Relaxed structures from a DFT study of CH adsorbed on Ru(0001)

They can include metastable forms and reference structures, such as a clean host or a free molecule. Learned potentials proposed many of the starting structures, and made any amorphous part.

A slab (CHRu64), relaxed in rev-vdW-DF2 with the first 32 atoms held:
66
Lattice="10.8425 0 0 -5.4212 9.3898 0 0 0 22.5" pbc="T T F"
Ru 0 1.565 6
Ru 2.711 1.565 6
Ru 5.421 1.565 6
Ru 8.132 1.565 6
Ru -1.355 3.912 6
Ru 1.355 3.912 6
Ru 4.066 3.912 6
Ru 6.777 3.912 6
Ru -2.711 6.26 6
Ru 0 6.26 6
Ru 2.711 6.26 6
Ru 5.421 6.26 6
Ru -4.066 8.607 6
Ru -1.355 8.607 6
Ru 1.355 8.607 6
Ru 4.066 8.607 6
Ru 1.355 0.783 8.138
Ru 4.066 0.783 8.138
Ru 6.777 0.783 8.138
Ru 9.487 0.783 8.138
Ru 0 3.13 8.138
Ru 2.711 3.13 8.138
Ru 5.421 3.13 8.138
Ru 8.132 3.13 8.138
Ru -1.355 5.477 8.138
Ru 1.355 5.477 8.138
Ru 4.066 5.477 8.138
Ru 6.777 5.477 8.138
Ru -2.711 7.825 8.138
Ru 0 7.825 8.138
Ru 2.711 7.825 8.138
Ru 5.421 7.825 8.138
Ru 1.363 8.603 10.245
Ru 0.015 1.565 10.27
Ru 2.707 1.567 10.27
Ru 5.434 1.555 10.278
Ru 8.133 1.556 10.276
Ru -1.348 3.908 10.265
Ru 1.363 3.9 10.27
Ru 4.072 3.906 10.266
Ru 6.782 3.909 10.269
Ru -2.705 6.257 10.269
Ru 0.008 6.264 10.276
Ru 2.711 6.262 10.28
Ru 5.427 6.256 10.269
Ru -4.057 8.605 10.266
Ru -1.34 8.602 10.278
Ru 4.064 8.606 10.28
Ru 1.356 0.765 12.332
Ru 4.031 0.802 12.329
Ru 9.53 0.806 12.33
Ru -0.006 3.134 12.329
Ru 2.726 3.138 12.332
Ru 5.43 3.112 12.336
Ru 8.13 3.115 12.335
Ru 1.357 5.428 12.331
Ru -1.343 5.487 12.335
Ru 4.055 5.489 12.335
Ru 6.78 5.475 12.329
Ru -2.691 7.827 12.336
Ru 5.406 7.829 12.335
Ru 6.779 0.881 12.405
Ru -0.084 7.774 12.405
Ru 2.795 7.776 12.399
C 1.358 8.606 13.533
H 1.348 8.611 14.637

A slab (CHRu64), relaxed in rev-vdW-DF2 with the first 32 atoms held:
66
Lattice="10.8425 0 0 -5.4212 9.3898 0 0 0 22.5" pbc="T T F"
Ru 0 1.565 6
Ru 2.711 1.565 6
Ru 5.421 1.565 6
Ru 8.132 1.565 6
Ru -1.355 3.912 6
Ru 1.355 3.912 6
Ru 4.066 3.912 6
Ru 6.777 3.912 6
Ru -2.711 6.26 6
Ru 0 6.26 6
Ru 2.711 6.26 6
Ru 5.421 6.26 6
Ru -4.066 8.607 6
Ru -1.355 8.607 6
Ru 1.355 8.607 6
Ru 4.066 8.607 6
Ru 1.355 0.783 8.138
Ru 4.066 0.783 8.138
Ru 6.777 0.783 8.138
Ru 9.487 0.783 8.138
Ru 0 3.13 8.138
Ru 2.711 3.13 8.138
Ru 5.421 3.13 8.138
Ru 8.132 3.13 8.138
Ru -1.355 5.477 8.138
Ru 1.355 5.477 8.138
Ru 4.066 5.477 8.138
Ru 6.777 5.477 8.138
Ru -2.711 7.825 8.138
Ru 0 7.825 8.138
Ru 2.711 7.825 8.138
Ru 5.421 7.825 8.138
Ru 5.426 1.552 10.235
Ru -2.696 6.263 10.234
Ru 2.707 6.262 10.232
Ru 0.006 1.562 10.263
Ru 2.722 1.56 10.27
Ru 8.133 1.558 10.269
Ru -1.349 3.915 10.269
Ru 1.363 3.915 10.269
Ru 4.078 3.91 10.278
Ru 6.776 3.913 10.277
Ru 0.008 6.254 10.273
Ru 5.429 6.251 10.278
Ru -4.056 8.6 10.27
Ru -1.351 8.605 10.271
Ru 1.364 8.603 10.273
Ru 4.068 8.6 10.269
Ru 1.354 0.783 12.327
Ru 4.071 0.792 12.327
Ru 6.776 0.793 12.326
Ru 9.487 0.781 12.328
Ru 0.001 3.13 12.328
Ru 2.683 3.108 12.334
Ru 8.163 3.112 12.332
Ru -1.365 5.473 12.326
Ru 1.367 5.471 12.327
Ru -2.717 7.816 12.327
Ru 0 7.824 12.331
Ru 2.722 7.818 12.327
Ru 5.426 7.86 12.335
Ru 5.428 3.144 12.429
Ru 4.078 5.47 12.421
Ru 6.768 5.464 12.429
C 5.418 4.699 13.731
H 5.419 4.697 14.832
